Relaxed surfaces of PbZnGa6As8 (F-43m)

Miller indices refer to the conventional cell with roughly a = 11.5 Å. A slab's termination, or an adsorbate's site, needn't be the most stable one. Unless it was free, the lattice is the bulk crystal's, which may come from another functional.

A (110) slab (24 As, 18 Ga, 3 Pb and 3 Zn atoms), relaxed in r2SCAN:
48
Lattice="8.1232 0 0 0 11.4879 0 0 0 26.9066" pbc="T T F"
As 0 9.944 7.036
As 4.062 10.203 7.197
Ga 2.092 8.978 7.839
Ga 6.031 8.978 7.839
Pb 0 0.132 9.231
As 2.23 1.619 9.174
As 5.893 1.619 9.174
As 2.003 7.099 9.387
As 6.12 7.099 9.387
Ga 4.062 11.46 9.411
Ga 4.062 5.975 9.847
Zn 0 5.873 9.853
As 4.062 4.03 11.286
Ga 1.967 2.62 11.388
Ga 6.156 2.62 11.388
As 0 4.115 11.425
Ga 2.064 8.613 11.418
Ga 6.06 8.613 11.418
As 4.062 10.014 11.432
As 0 9.975 11.46
As 2.069 1.303 13.453
As 6.054 1.303 13.453
Ga 0 5.495 13.453
Pb 4.062 5.654 13.453
As 1.852 7.187 13.453
As 6.271 7.187 13.453
Zn 4.062 11.383 13.453
Ga 0 11.473 13.453
As 0 9.975 15.446
Ga 1.967 2.62 15.519
Ga 6.156 2.62 15.519
As 0 4.115 15.481
Ga 2.064 8.613 15.489
Ga 6.06 8.613 15.489
As 4.062 10.014 15.474
As 4.062 4.03 15.62
Zn 0 5.873 17.053
Ga 4.062 5.975 17.059
As 2.003 7.099 17.519
As 6.12 7.099 17.519
Ga 4.062 11.46 17.496
Pb 0 0.132 17.676
As 2.23 1.619 17.732
As 5.893 1.619 17.732
Ga 2.092 8.978 19.067
Ga 6.031 8.978 19.067
As 4.062 10.203 19.71
As 0 9.944 19.871

A (110) slab (24 As, 18 Ga, 3 Pb and 3 Zn atoms), relaxed in r2SCAN:
48
Lattice="8.1232 0 0 0 11.4879 0 0 0 26.7412" pbc="T T F"
As 0 4.322 7.047
As 4.062 4.496 7.14
Ga 2.051 3.307 7.803
Ga 6.073 3.307 7.803
Pb 0 10.952 8.775
Zn 0 5.673 9.113
As 1.973 1.407 9.346
As 6.151 1.407 9.346
Ga 4.062 5.784 9.271
As 1.989 7.054 9.412
As 6.134 7.054 9.412
Ga 4.062 0.324 9.832
As 4.062 4.114 11.182
As 0 4.355 11.315
Ga 2.008 8.579 11.26
Ga 6.115 8.579 11.26
Ga 1.936 2.816 11.408
Ga 6.187 2.816 11.408
As 0 10.003 11.385
As 4.062 9.97 11.371
Ga 0 0.002 13.371
As 2.046 1.356 13.371
As 6.078 1.356 13.371
Pb 4.062 5.649 13.371
Ga 0 5.699 13.371
As 1.913 7.253 13.371
As 6.211 7.253 13.371
Zn 4.062 11.428 13.371
Ga 1.936 2.816 15.333
Ga 6.187 2.816 15.333
As 0 4.355 15.426
As 0 10.003 15.356
As 4.062 9.97 15.371
Ga 2.008 8.579 15.481
Ga 6.115 8.579 15.481
As 4.062 4.114 15.559
Ga 4.062 0.324 16.909
As 1.989 7.054 17.329
As 6.134 7.054 17.329
As 1.973 1.407 17.395
As 6.151 1.407 17.395
Ga 4.062 5.784 17.47
Zn 0 5.673 17.628
Pb 0 10.952 17.966
Ga 2.051 3.307 18.938
Ga 6.073 3.307 18.938
As 4.062 4.496 19.601
As 0 4.322 19.694

A (331) slab (32 As, 24 Ga, 4 Pb and 4 Zn atoms), relaxed in r2SCAN with the first 28 atoms held:
64
Lattice="8.1232 0 0 4.0616 17.704 0 0 0 24.0646" pbc="T T F"
As 8.123 16.806 9.9
As 4.062 16.703 10.041
Ga 6.161 15.359 10.133
Ga 10.086 15.359 10.133
Ga 8.123 6.429 10.222
Pb 4.062 6.523 10.199
As 8.123 11.043 11.065
As 4.062 11.199 11.146
As 2.068 2.304 11.194
As 6.055 2.304 11.194
Zn 4.062 0.932 11.517
Ga 8.123 1.026 11.495
Ga 6.024 9.799 11.584
Ga 10.222 9.799 11.584
As 8.123 5.625 12.536
As 5.941 14.547 12.481
As 10.305 14.547 12.481
As 4.062 5.522 12.677
Ga 1.963 4.177 12.769
Ga 6.161 4.177 12.769
Pb 8.123 13.045 12.835
Ga 4.062 12.951 12.857
As 4.062 17.566 13.701
As 4.062 0.017 13.781
As 6.13 8.826 13.829
As 10.117 8.826 13.829
Ga 4.062 7.548 14.131
Zn 8.123 7.454 14.153
As 2.188 1.74 7.035
As 5.935 1.74 7.035
As 4.062 10.357 6.988
As 8.123 10.49 7.071
Pb 8.123 0.486 7.812
Ga 6.086 9.492 7.936
Ga 10.16 9.492 7.936
Ga 4.062 0.593 8.027
As 4.062 4.651 8.268
As 8.123 4.793 8.42
As 6.062 13.558 8.545
As 10.184 13.558 8.545
Zn 4.062 12.119 8.742
Ga 8.123 12.274 8.808
Ga 1.996 3.421 8.968
Ga 6.127 3.421 8.968
As 1.874 8.037 9.907
As 6.249 8.037 9.907
Ga 6.113 16.332 14.241
Ga 10.134 16.332 14.241
Ga 4.062 2.134 14.929
Ga 6.05 10.871 15.022
Ga 10.197 10.871 15.022
As 1.961 3.273 15.12
As 6.162 3.273 15.12
As 4.062 12.219 15.274
As 8.123 12.089 15.513
Pb 8.123 1.433 16.038
Ga 2.026 5.489 16.156
Ga 6.097 5.489 16.156
Zn 4.062 14.435 16.3
Ga 8.123 14.495 16.319
As 4.062 6.789 16.502
As 8.123 6.725 16.574
As 6.084 15.669 16.605
As 10.163 15.669 16.605

A (211) slab (40 As, 30 Ga, 5 Pb and 5 Zn atoms), relaxed in r2SCAN with the first 32 atoms held:
80
Lattice="8.1232 0 0 0 19.8976 0 0 0 25.0905" pbc="T T F"
As 1.88 14.156 10.719
As 6.243 14.156 10.719
As 2.068 4.13 10.828
As 6.055 4.13 10.828
Ga 1.963 6.577 10.767
Ga 6.161 6.577 10.767
Ga 2.099 16.637 10.846
Ga 6.024 16.637 10.846
Ga 0 3.372 11.9
As 0 10.763 11.936
As 4.062 0.875 11.979
Zn 4.062 3.316 11.979
As 4.062 10.593 11.979
Pb 4.062 13.265 11.979
Ga 0 13.209 12.057
As 0 0.891 12.153
As 2.182 7.523 13.064
As 5.941 7.523 13.064
Ga 2.099 19.842 13.112
Ga 6.024 19.842 13.112
Ga 1.963 10.005 13.191
Ga 6.161 10.005 13.191
As 1.994 17.395 13.173
As 6.13 17.395 13.173
Ga 4.062 16.637 14.245
As 0 3.961 14.324
As 4.062 4.13 14.281
Pb 0 6.633 14.324
As 0 14.14 14.324
Zn 0 16.581 14.324
Ga 4.062 6.577 14.402
As 4.062 14.156 14.498
As 0 13.732 7.021
As 4.062 13.901 7
As 0 3.914 7.059
As 4.062 4.095 7.081
Pb 4.062 6.812 7.071
Zn 4.062 15.927 8.042
As 2.242 0.921 8.119
As 5.881 0.921 8.119
Ga 0 15.703 8.125
Ga 0 5.836 8.241
As 2.057 10.657 8.293
As 6.067 10.657 8.293
Ga 2.134 13.073 8.327
Ga 5.989 13.073 8.327
Ga 2.129 3.385 8.439
Ga 5.994 3.385 8.439
Pb 0 0.348 9.422
Ga 4.062 10.026 9.502
Zn 0 10.263 9.472
Ga 4.062 0.235 9.6
As 0 7.649 9.721
As 0 17.43 9.734
As 4.062 17.581 9.688
As 4.062 7.524 9.776
As 2.078 0.838 15.494
As 6.045 0.838 15.494
Ga 2.007 3.337 15.531
Ga 6.116 3.337 15.531
As 2.098 10.852 15.57
As 6.025 10.852 15.57
Ga 2.022 13.378 15.593
Ga 6.101 13.378 15.593
Ga 0 9.987 16.231
Ga 0 19.72 16.186
Zn 4.062 9.687 16.315
As 4.062 17.613 16.572
As 4.062 7.313 16.825
As 0 17.319 16.8
As 0 7.695 17.014
Ga 2.19 16.278 17.295
Ga 5.933 16.278 17.295
Pb 4.062 0.362 17.409
Ga 1.917 6.235 17.352
Ga 6.206 6.235 17.352
As 1.266 4.011 17.887
As 6.857 4.011 17.887
As 2.784 14.038 17.934
As 5.339 14.038 17.934

A (210) slab (32 As, 24 Ga, 4 Pb and 4 Zn atoms), relaxed in r2SCAN with the first 27 atoms held:
64
Lattice="11.4879 0 0 -5.7439 12.8438 0 0 0 25.8245" pbc="T T F"
As 7.287 4.448 10.908
As -1.41 10.953 11.04
As 1.41 4.507 11.087
As 4.201 10.774 11.099
Ga 2.872 2.612 11.607
Ga -0.097 8.991 11.694
Ga 5.84 8.991 11.694
Ga 8.616 2.526 11.78
As 7.154 0.63 12.301
As -1.41 7.029 12.348
As 4.201 7.207 12.288
As 1.543 0.69 12.479
Ga -2.872 11.473 12.935
Zn 0 5.138 12.978
Pb 5.744 5.138 12.978
Ga 2.872 11.646 13.021
As 1.543 9.585 13.477
As -1.41 3.246 13.608
As 4.201 3.068 13.668
As 7.154 9.645 13.655
Ga -2.872 7.749 14.176
Ga -0.097 1.284 14.262
Ga 5.84 1.284 14.262
Ga 2.872 7.663 14.349
As 1.41 5.768 14.869
As 4.334 12.166 14.916
As -1.543 12.345 14.857
As 7.752 3.875 7.414
Pb -0.642 7.915 7.464
As 0.922 12.544 8.08
As 4.053 5.844 8.213
Ga 8.173 1.618 8.347
As -1.899 5.348 8.428
Zn 5.121 7.914 8.628
As 4.357 10.295 8.665
Ga 1.997 10.523 8.814
Ga 5.726 4.218 8.974
Ga -2.212 9.496 9.237
Ga -0.417 3.872 9.645
As 1.128 8.307 9.646
As 7.206 8.321 9.777
As 10.055 1.708 9.9
As 4.652 2.213 10.012
Pb -5.254 12.49 10.027
Ga 2.827 6.438 10.242
Zn 5.716 0.037 10.319
Ga -2.87 6.44 10.476
As 7.289 5.82 14.96
Ga 2.344 3.535 15.224
Ga 8.667 3.887 15.578
Zn 5.781 10.055 15.735
Ga 8.413 0.591 15.931
Pb 0.467 10.638 15.854
As -1.278 8.504 15.969
As 1.063 1.891 16.415
As 6.878 2.215 16.381
Ga -0.457 6.275 16.353
As 4.121 8.328 16.404
Ga -3.389 12.642 16.406
Ga 6.043 6.958 16.7
Ga -3.104 8.89 17.486
As -1.979 4.987 17.695
As -4.392 10.901 17.716
As 7.77 6.707 18.434
